Relaxed structures: Fm-3m Rb2O(110) on Fm-3m RbF(100)

3 cells of Rb2O(110) on 6 of RbF(100), with [1-1-2] along [011]; the film is strained by +2.1% and −3.8% in the plane and +0.4% along its normal. The learned potential PET-MAD placed the film on the substrate, for up to three pairs of terminations. DFT then relaxed up to 6 Å on each side of the interface, with the rest of the substrate held and the rest of the film rigid, and the same atoms of each slab alone.

The interface (42 F, 24 O and 90 Rb atoms), relaxed in r2SCAN+rVV10:
156
Lattice="7.9028 0 0 0 11.8542 0 0 0 50.4" pbc="T T F"
Rb 0 0.001 6.93
Rb 3.951 0.001 6.93
Rb 0 3.952 6.93
Rb 3.951 3.952 6.93
Rb 0 7.904 6.93
Rb 3.951 7.904 6.93
F 1.975 1.975 6.983
F 5.927 1.975 6.983
F 1.975 5.927 6.983
F 5.927 5.927 6.983
F 1.975 9.878 6.983
F 5.927 9.878 6.983
F 0.001 0.005 9.704
F 3.952 0.005 9.704
Rb 1.985 1.984 9.735
Rb 5.937 1.984 9.735
F 0.001 3.956 9.704
F 3.952 3.956 9.704
Rb 1.985 5.936 9.735
Rb 5.937 5.936 9.735
F 0.001 7.907 9.704
F 3.952 7.907 9.704
Rb 1.985 9.887 9.735
Rb 5.937 9.887 9.735
Rb 0 0 12.53
Rb 3.951 0 12.53
F 1.976 1.976 12.53
F 5.927 1.976 12.53
Rb 0 3.951 12.53
Rb 3.951 3.951 12.53
F 1.976 5.927 12.53
F 5.927 5.927 12.53
Rb 0 7.903 12.53
Rb 3.951 7.903 12.53
F 1.976 9.879 12.53
F 5.927 9.879 12.53
F 0 0 15.324
F 3.951 0 15.324
Rb 1.976 1.976 15.324
Rb 5.927 1.976 15.324
F 0 3.951 15.324
F 3.951 3.951 15.324
Rb 1.976 5.927 15.324
Rb 5.927 5.927 15.324
F 0 7.903 15.324
F 3.951 7.903 15.324
Rb 1.976 9.879 15.324
Rb 5.927 9.879 15.324
Rb 0 0 18.118
Rb 3.951 0 18.118
F 1.976 1.976 18.118
F 5.927 1.976 18.118
Rb 0 3.951 18.118
Rb 3.951 3.951 18.118
F 1.976 5.927 18.118
F 5.927 5.927 18.118
Rb 0 7.903 18.118
Rb 3.951 7.903 18.118
F 1.976 9.879 18.118
F 5.927 9.879 18.118
F 3.953 0.006 20.862
Rb 1.957 1.96 20.894
F 3.92 3.915 20.944
F 0.036 3.977 20.919
Rb 5.881 5.88 20.925
Rb 2.043 5.964 20.926
F 7.889 7.878 20.874
Rb 5.949 9.9 20.871
F 0.013 11.847 20.939
Rb 5.952 1.998 20.99
F 4 7.929 20.953
Rb 1.977 9.851 20.963
Rb 3.93 0.003 23.489
Rb 7.803 7.896 23.531
Rb 0.171 3.994 23.61
F 5.912 9.99 23.641
F 1.948 1.86 23.716
F 6.008 5.758 23.706
F 1.938 6.129 23.716
F 5.914 2.022 23.844
F 2.008 9.777 23.817
Rb 3.761 3.935 23.934
Rb 4.17 7.946 23.91
Rb 0.021 11.767 23.958
Rb 6.89 2.384 26.428
Rb 2.351 1.377 26.548
Rb 5.513 5.351 26.473
Rb 2.492 6.697 26.53
Rb 5.085 10.713 26.536
O 3.042 4.047 26.68
Rb 7.88 9.062 26.666
O 5.223 7.983 26.77
O 7.742 11.794 26.828
O 6.656 3.841 28.919
Rb 1.336 4.754 28.909
O 1.275 7.837 28.924
O 3.937 11.827 28.929
Rb 4.058 2.945 28.977
Rb 3.908 8.799 29.014
Rb 1.367 10.854 29.003
Rb 6.615 6.859 29.075
Rb 6.563 0.845 29.168
Rb 2.656 0.908 31.387
Rb 0.013 2.876 31.389
O 2.653 3.861 31.388
Rb 5.29 4.859 31.387
Rb 2.647 6.828 31.389
O 5.287 7.812 31.388
Rb 0.022 8.811 31.387
Rb 5.281 10.779 31.389
O 0.019 11.763 31.388
Rb 6.608 0.908 33.769
Rb 3.964 2.876 33.77
O 6.605 3.861 33.77
Rb 1.339 4.859 33.769
Rb 6.598 6.828 33.77
O 1.336 7.812 33.77
Rb 3.973 8.811 33.769
Rb 1.33 10.779 33.77
O 3.97 11.763 33.77
Rb 2.656 0.908 36.151
Rb 0.013 2.876 36.152
O 2.653 3.861 36.151
Rb 5.29 4.859 36.151
Rb 2.647 6.828 36.152
O 5.287 7.812 36.151
Rb 0.022 8.811 36.151
Rb 5.281 10.779 36.152
O 0.019 11.763 36.151
Rb 6.608 0.908 38.532
Rb 3.964 2.876 38.533
O 6.605 3.861 38.533
Rb 1.339 4.859 38.532
Rb 6.598 6.828 38.533
O 1.336 7.812 38.533
Rb 3.973 8.811 38.532
Rb 1.33 10.779 38.533
O 3.97 11.763 38.533
Rb 2.648 0.927 40.91
Rb 0.014 2.861 40.909
Rb 5.282 4.879 40.91
Rb 2.648 6.812 40.909
Rb 0.014 8.83 40.91
Rb 5.283 10.763 40.909
O 2.647 3.868 41.09
O 5.281 7.819 41.09
O 0.013 11.771 41.09
O 6.6 3.865 43.059
O 1.332 7.817 43.059
O 3.966 11.768 43.059
Rb 6.558 0.932 43.413
Rb 4.025 2.848 43.42
Rb 1.289 4.884 43.413
Rb 6.659 6.799 43.42
Rb 3.923 8.835 43.413
Rb 1.391 10.75 43.42

The strained slab of Fm-3m Rb2O(110) alone (24 O and 48 Rb atoms), relaxed in r2SCAN+rVV10:
72
Lattice="7.9028 0 0 0 11.8542 0 0 0 30.24" pbc="T T F"
Rb 2.621 0.882 6.712
Rb 0.123 2.862 6.726
Rb 5.253 4.827 6.716
Rb 2.76 6.818 6.719
Rb 7.89 8.787 6.716
Rb 5.388 10.76 6.726
O 2.693 3.841 7.041
O 5.322 7.801 7.043
O 0.058 11.746 7.041
O 6.642 3.848 9.031
O 1.374 7.799 9.029
O 4.006 11.751 9.032
Rb 6.65 0.917 9.193
Rb 4.004 2.82 9.194
Rb 1.384 4.871 9.193
Rb 6.638 6.773 9.19
Rb 4.014 8.82 9.198
Rb 1.37 10.726 9.193
Rb 2.688 0.894 11.559
Rb 0.045 2.862 11.56
O 2.685 3.847 11.56
Rb 5.323 4.845 11.559
Rb 2.679 6.814 11.56
O 5.319 7.798 11.56
Rb 0.054 8.797 11.559
Rb 5.313 10.765 11.56
O 0.051 11.749 11.56
Rb 6.64 0.894 13.941
Rb 3.996 2.862 13.942
O 6.637 3.847 13.941
Rb 1.371 4.845 13.941
Rb 6.63 6.814 13.942
O 1.368 7.798 13.941
Rb 4.005 8.797 13.941
Rb 1.362 10.765 13.942
O 4.002 11.749 13.941
Rb 2.688 0.894 16.322
Rb 0.045 2.862 16.323
O 2.685 3.847 16.323
Rb 5.323 4.845 16.322
Rb 2.679 6.814 16.323
O 5.319 7.798 16.323
Rb 0.054 8.797 16.322
Rb 5.313 10.765 16.323
O 0.051 11.749 16.323
Rb 6.64 0.894 18.704
Rb 3.996 2.862 18.705
O 6.637 3.847 18.704
Rb 1.371 4.845 18.704
Rb 6.63 6.814 18.705
O 1.368 7.798 18.704
Rb 4.005 8.797 18.704
Rb 1.362 10.765 18.705
O 4.002 11.749 18.704
Rb 2.68 0.913 21.082
Rb 0.046 2.847 21.081
Rb 5.314 4.865 21.082
Rb 2.68 6.798 21.081
Rb 0.046 8.816 21.082
Rb 5.315 10.749 21.081
O 2.679 3.854 21.262
O 5.313 7.805 21.262
O 0.045 11.757 21.262
O 6.632 3.851 23.23
O 1.364 7.803 23.23
O 3.998 11.754 23.23
Rb 6.59 0.918 23.585
Rb 4.057 2.833 23.591
Rb 1.321 4.87 23.585
Rb 6.691 6.785 23.591
Rb 3.955 8.821 23.585
Rb 1.423 10.736 23.591
